Relaxed structures from a DFT study of Rh(cyclo[CCHCHCHCH]) adsorbed on Rh(211)

They can include metastable forms and reference structures, such as a clean host or a free molecule. Learned potentials proposed many of the starting structures, and made any amorphous part.

A slab (C5H4Rh73), relaxed in rev-vdW-DF2 with the first 36 atoms held:
82
Lattice="10.4379 0 0 -2.0876 10.227 0 0 0 25" pbc="T T F"
Rh 9.394 0.852 6
Rh 7.307 2.557 6
Rh 5.219 4.261 6
Rh 3.131 5.966 6
Rh 1.044 7.67 6
Rh -1.044 9.375 6
Rh 3.479 0 6.778
Rh 1.392 1.704 6.778
Rh -0.696 3.409 6.778
Rh 7.654 5.114 6.778
Rh 5.567 6.818 6.778
Rh 3.479 8.523 6.778
Rh 5.915 0.852 7.556
Rh 3.827 2.557 7.556
Rh 1.74 4.261 7.556
Rh -0.348 5.966 7.556
Rh 8.002 7.67 7.556
Rh 5.915 9.375 7.556
Rh 0 0 8.334
Rh 8.35 1.704 8.334
Rh 6.263 3.409 8.334
Rh 4.175 5.114 8.334
Rh 2.088 6.818 8.334
Rh 0 8.523 8.334
Rh 2.436 0.852 9.112
Rh 0.348 2.557 9.112
Rh 8.698 4.261 9.112
Rh 6.611 5.966 9.112
Rh 4.523 7.67 9.112
Rh 2.436 9.375 9.112
Rh 6.959 0 9.89
Rh 4.871 1.704 9.89
Rh 2.783 3.409 9.89
Rh 0.696 5.114 9.89
Rh -1.392 6.818 9.89
Rh 6.959 8.523 9.89
Rh 9.386 0.843 10.669
Rh 7.299 2.536 10.663
Rh 5.205 4.247 10.663
Rh 3.121 5.953 10.651
Rh 1.032 7.653 10.663
Rh -1.063 9.363 10.663
Rh 1.379 1.69 11.393
Rh 9.73 3.394 11.393
Rh 7.636 5.092 11.399
Rh 5.552 6.798 11.393
Rh 3.462 8.504 11.393
Rh 1.374 10.205 11.399
Rh 5.934 0.838 12.206
Rh 3.831 2.551 12.185
Rh 1.738 4.26 12.181
Rh -0.354 5.968 12.185
Rh 7.985 7.686 12.206
Rh 5.91 9.368 12.206
Rh 6.275 3.389 13.03
Rh 4.212 5.084 13.025
Rh 2.052 6.848 13.024
Rh -0.022 8.53 13.03
Rh 10.432 0.007 13.055
Rh 8.358 1.7 13.055
Rh 2.413 0.862 13.7
Rh 0.353 2.563 13.702
Rh 8.712 4.241 13.7
Rh 6.657 5.911 13.68
Rh 4.495 7.636 13.711
Rh 2.373 9.409 13.68
Rh 4.812 1.688 14.422
Rh 9.042 6.757 14.422
Rh 2.768 3.408 14.461
Rh 0.698 5.098 14.461
Rh 6.904 8.424 14.508
Rh 4.785 10.154 14.507
Rh 3.141 5.977 15.177
C 4.4 7.52 15.793
C 5.836 7.417 16.175
C 4.012 8.905 16.175
H 6.322 6.463 16.39
H 2.981 9.191 16.391
C 6.304 8.695 16.627
C 5.171 9.62 16.627
H 7.249 0.32 17.201
H 7.214 8.871 17.201

A slab (C5H4Rh73), relaxed in rev-vdW-DF2 with the first 36 atoms held:
82
Lattice="10.4379 0 0 -2.0876 10.227 0 0 0 25" pbc="T T F"
Rh 9.394 0.852 6
Rh 7.307 2.557 6
Rh 5.219 4.261 6
Rh 3.131 5.966 6
Rh 1.044 7.67 6
Rh -1.044 9.375 6
Rh 3.479 0 6.778
Rh 1.392 1.704 6.778
Rh -0.696 3.409 6.778
Rh 7.654 5.114 6.778
Rh 5.567 6.818 6.778
Rh 3.479 8.523 6.778
Rh 5.915 0.852 7.556
Rh 3.827 2.557 7.556
Rh 1.74 4.261 7.556
Rh -0.348 5.966 7.556
Rh 8.002 7.67 7.556
Rh 5.915 9.375 7.556
Rh 0 0 8.334
Rh 8.35 1.704 8.334
Rh 6.263 3.409 8.334
Rh 4.175 5.114 8.334
Rh 2.088 6.818 8.334
Rh 0 8.523 8.334
Rh 2.436 0.852 9.112
Rh 0.348 2.557 9.112
Rh 8.698 4.261 9.112
Rh 6.611 5.966 9.112
Rh 4.523 7.67 9.112
Rh 2.436 9.375 9.112
Rh 6.959 0 9.89
Rh 4.871 1.704 9.89
Rh 2.783 3.409 9.89
Rh 0.696 5.114 9.89
Rh -1.392 6.818 9.89
Rh 6.959 8.523 9.89
Rh 9.387 0.845 10.654
Rh 7.3 2.55 10.658
Rh 5.209 4.25 10.651
Rh 3.117 5.957 10.659
Rh 1.034 7.659 10.651
Rh -1.048 9.36 10.664
Rh 1.376 1.684 11.401
Rh 9.722 3.392 11.397
Rh 7.628 5.098 11.396
Rh 5.541 6.803 11.411
Rh 3.454 8.501 11.43
Rh 1.384 10.19 11.429
Rh 5.914 0.829 12.195
Rh 3.836 2.548 12.175
Rh 1.736 4.258 12.172
Rh -0.36 5.963 12.179
Rh 7.989 7.676 12.188
Rh 5.902 9.374 12.176
Rh 10.43 0.002 13.021
Rh 8.359 1.708 13.036
Rh 6.269 3.405 13.036
Rh 4.177 5.109 13.026
Rh 2.115 6.787 12.994
Rh -0.038 8.544 13.034
Rh 2.41 0.876 13.702
Rh 0.34 2.562 13.701
Rh 8.686 4.253 13.698
Rh 6.584 5.939 13.685
Rh 4.53 7.66 13.771
Rh 2.435 9.404 13.913
Rh 4.823 1.755 14.421
Rh 2.743 3.39 14.413
Rh 0.665 5.075 14.44
Rh 8.981 6.777 14.449
Rh 6.978 8.467 14.427
Rh 7.006 0.022 14.481
Rh 0.984 7.488 15.157
C 4.03 7.82 15.85
C 2.647 8.359 15.799
H 4.221 6.793 16.183
C 2.702 9.758 16.168
C 4.894 8.933 16.298
H 3.934 0.107 16.525
C 4.09 10.113 16.474
H 5.856 8.778 16.798
H 6.456 0.747 17.084

A slab (C5H4Rh73), relaxed in rev-vdW-DF2 with the first 36 atoms held:
82
Lattice="10.4379 0 0 -2.0876 10.227 0 0 0 25" pbc="T T F"
Rh 9.394 0.852 6
Rh 7.307 2.557 6
Rh 5.219 4.261 6
Rh 3.131 5.966 6
Rh 1.044 7.67 6
Rh -1.044 9.375 6
Rh 3.479 0 6.778
Rh 1.392 1.704 6.778
Rh -0.696 3.409 6.778
Rh 7.654 5.114 6.778
Rh 5.567 6.818 6.778
Rh 3.479 8.523 6.778
Rh 5.915 0.852 7.556
Rh 3.827 2.557 7.556
Rh 1.74 4.261 7.556
Rh -0.348 5.966 7.556
Rh 8.002 7.67 7.556
Rh 5.915 9.375 7.556
Rh 0 0 8.334
Rh 8.35 1.704 8.334
Rh 6.263 3.409 8.334
Rh 4.175 5.114 8.334
Rh 2.088 6.818 8.334
Rh 0 8.523 8.334
Rh 2.436 0.852 9.112
Rh 0.348 2.557 9.112
Rh 8.698 4.261 9.112
Rh 6.611 5.966 9.112
Rh 4.523 7.67 9.112
Rh 2.436 9.375 9.112
Rh 6.959 0 9.89
Rh 4.871 1.704 9.89
Rh 2.783 3.409 9.89
Rh 0.696 5.114 9.89
Rh -1.392 6.818 9.89
Rh 6.959 8.523 9.89
Rh 9.377 0.84 10.645
Rh 3.123 5.944 10.649
Rh 1.037 7.654 10.645
Rh -1.061 9.368 10.649
Rh 7.296 2.542 10.658
Rh 5.211 4.251 10.652
Rh 1.367 1.678 11.425
Rh 9.724 3.384 11.41
Rh 7.636 5.094 11.4
Rh 5.55 6.792 11.402
Rh 3.464 8.498 11.401
Rh 1.374 10.218 11.394
Rh 5.915 0.854 12.179
Rh 3.81 2.556 12.189
Rh 1.729 4.263 12.2
Rh -0.344 5.958 12.181
Rh 7.994 7.665 12.178
Rh 5.927 9.364 12.189
Rh 0.03 8.522 12.944
Rh 8.358 1.689 13.037
Rh 6.263 3.405 13.044
Rh 4.166 5.108 13.04
Rh 2.087 6.809 13.005
Rh 10.435 0.002 13.088
Rh 0.333 2.573 13.726
Rh 8.683 4.238 13.687
Rh 6.581 5.952 13.694
Rh 4.513 7.663 13.701
Rh 2.45 9.371 13.695
Rh 2.422 0.822 13.772
Rh 4.837 1.662 14.416
Rh 2.735 3.376 14.429
Rh 8.983 6.771 14.448
Rh 6.924 8.5 14.442
Rh 4.837 10.191 14.419
Rh 0.695 5.161 14.537
Rh -0.979 9.204 15.246
C 0.101 6.571 15.877
H 1.703 8.189 15.913
C 0.679 7.911 16.169
C -1.188 6.566 16.571
H 8.685 5.682 16.87
C -0.14 8.603 17.119
C -1.364 7.869 17.207
H 0.146 9.465 17.723
H 8.236 8.126 17.854

A slab (C5H4Rh73), relaxed in rev-vdW-DF2 with the first 36 atoms held:
82
Lattice="10.4379 0 0 -2.0876 10.227 0 0 0 25" pbc="T T F"
Rh 9.394 0.852 6
Rh 7.307 2.557 6
Rh 5.219 4.261 6
Rh 3.131 5.966 6
Rh 1.044 7.67 6
Rh -1.044 9.375 6
Rh 3.479 0 6.778
Rh 1.392 1.704 6.778
Rh -0.696 3.409 6.778
Rh 7.654 5.114 6.778
Rh 5.567 6.818 6.778
Rh 3.479 8.523 6.778
Rh 5.915 0.852 7.556
Rh 3.827 2.557 7.556
Rh 1.74 4.261 7.556
Rh -0.348 5.966 7.556
Rh 8.002 7.67 7.556
Rh 5.915 9.375 7.556
Rh 0 0 8.334
Rh 8.35 1.704 8.334
Rh 6.263 3.409 8.334
Rh 4.175 5.114 8.334
Rh 2.088 6.818 8.334
Rh 0 8.523 8.334
Rh 2.436 0.852 9.112
Rh 0.348 2.557 9.112
Rh 8.698 4.261 9.112
Rh 6.611 5.966 9.112
Rh 4.523 7.67 9.112
Rh 2.436 9.375 9.112
Rh 6.959 0 9.89
Rh 4.871 1.704 9.89
Rh 2.783 3.409 9.89
Rh 0.696 5.114 9.89
Rh -1.392 6.818 9.89
Rh 6.959 8.523 9.89
Rh 5.212 4.246 10.645
Rh 9.388 0.845 10.659
Rh 7.304 2.546 10.656
Rh 3.124 5.956 10.652
Rh 1.04 7.657 10.66
Rh -1.053 9.363 10.655
Rh 1.377 1.679 11.398
Rh 9.737 3.397 11.384
Rh 7.637 5.089 11.401
Rh 5.534 6.8 11.43
Rh 3.472 8.495 11.44
Rh 1.377 10.202 11.416
Rh 5.91 0.84 12.178
Rh 3.826 2.549 12.176
Rh 1.737 4.255 12.171
Rh -0.353 5.961 12.173
Rh 7.992 7.672 12.166
Rh 5.904 9.373 12.188
Rh -0.001 0.009 13.042
Rh 8.354 1.715 13.036
Rh 6.259 3.398 13.023
Rh 4.206 5.103 13.013
Rh 2.051 6.83 13.003
Rh -0.013 8.518 13.023
Rh 2.422 0.849 13.696
Rh 0.335 2.549 13.697
Rh 8.694 4.243 13.695
Rh 6.639 5.942 13.703
Rh 2.384 9.353 13.771
Rh 4.55 7.631 13.94
Rh 6.939 0.015 14.446
Rh 4.822 1.703 14.417
Rh 2.755 3.388 14.438
Rh 0.645 5.075 14.44
Rh 9.03 6.77 14.413
Rh 7.019 8.483 14.406
Rh 3.012 5.824 15.188
C 4.022 8.919 15.701
C 2.557 8.817 15.856
H 1.971 9.675 16.216
C 4.61 7.736 16.276
C 2.292 7.514 16.498
H 5.665 7.596 16.521
C 3.548 6.926 16.872
H 1.34 7.287 16.977
H 3.707 6.213 17.685

A slab (C5H4Rh73), relaxed in rev-vdW-DF2 with the first 36 atoms held:
82
Lattice="10.4379 0 0 -2.0876 10.227 0 0 0 25" pbc="T T F"
Rh 9.394 0.852 6
Rh 7.307 2.557 6
Rh 5.219 4.261 6
Rh 3.131 5.966 6
Rh 1.044 7.67 6
Rh -1.044 9.375 6
Rh 3.479 0 6.778
Rh 1.392 1.704 6.778
Rh -0.696 3.409 6.778
Rh 7.654 5.114 6.778
Rh 5.567 6.818 6.778
Rh 3.479 8.523 6.778
Rh 5.915 0.852 7.556
Rh 3.827 2.557 7.556
Rh 1.74 4.261 7.556
Rh -0.348 5.966 7.556
Rh 8.002 7.67 7.556
Rh 5.915 9.375 7.556
Rh 0 0 8.334
Rh 8.35 1.704 8.334
Rh 6.263 3.409 8.334
Rh 4.175 5.114 8.334
Rh 2.088 6.818 8.334
Rh 0 8.523 8.334
Rh 2.436 0.852 9.112
Rh 0.348 2.557 9.112
Rh 8.698 4.261 9.112
Rh 6.611 5.966 9.112
Rh 4.523 7.67 9.112
Rh 2.436 9.375 9.112
Rh 6.959 0 9.89
Rh 4.871 1.704 9.89
Rh 2.783 3.409 9.89
Rh 0.696 5.114 9.89
Rh -1.392 6.818 9.89
Rh 6.959 8.523 9.89
Rh 7.291 2.549 10.645
Rh -1.054 9.355 10.649
Rh 9.385 0.837 10.655
Rh 5.21 4.254 10.659
Rh 3.127 5.959 10.663
Rh 1.028 7.656 10.678
Rh 1.372 1.683 11.39
Rh 9.728 3.388 11.403
Rh 7.645 5.089 11.4
Rh 5.558 6.796 11.399
Rh 3.465 8.499 11.406
Rh 1.366 10.203 11.41
Rh 5.904 0.853 12.18
Rh 3.802 2.545 12.189
Rh 1.753 4.265 12.198
Rh -0.33 5.951 12.216
Rh 8.009 7.653 12.183
Rh 5.913 9.369 12.175
Rh 10.402 0.017 12.985
Rh 8.318 1.707 13.009
Rh 6.25 3.42 13.034
Rh 4.172 5.119 13.044
Rh 2.079 6.799 13.046
Rh 0.025 8.513 13.074
Rh 2.421 0.826 13.736
Rh 0.308 2.549 13.683
Rh 8.655 4.255 13.681
Rh 6.611 5.973 13.708
Rh 4.538 7.665 13.708
Rh 2.459 9.352 13.712
Rh 4.891 1.648 14.406
Rh 6.967 8.508 14.447
Rh 4.854 10.182 14.416
Rh 2.805 3.376 14.482
Rh 0.607 4.993 14.544
Rh 9.031 6.81 14.462
Rh -1.131 9.479 15.207
C 1.283 1.264 15.676
C 0.132 2.194 15.746
H 9.549 1.834 15.904
C 2.422 2.045 16.217
C 0.578 3.516 16.249
C 1.998 3.38 16.543
H 3.327 1.574 16.61
H -0.081 4.143 16.864
H 2.554 4.074 17.175
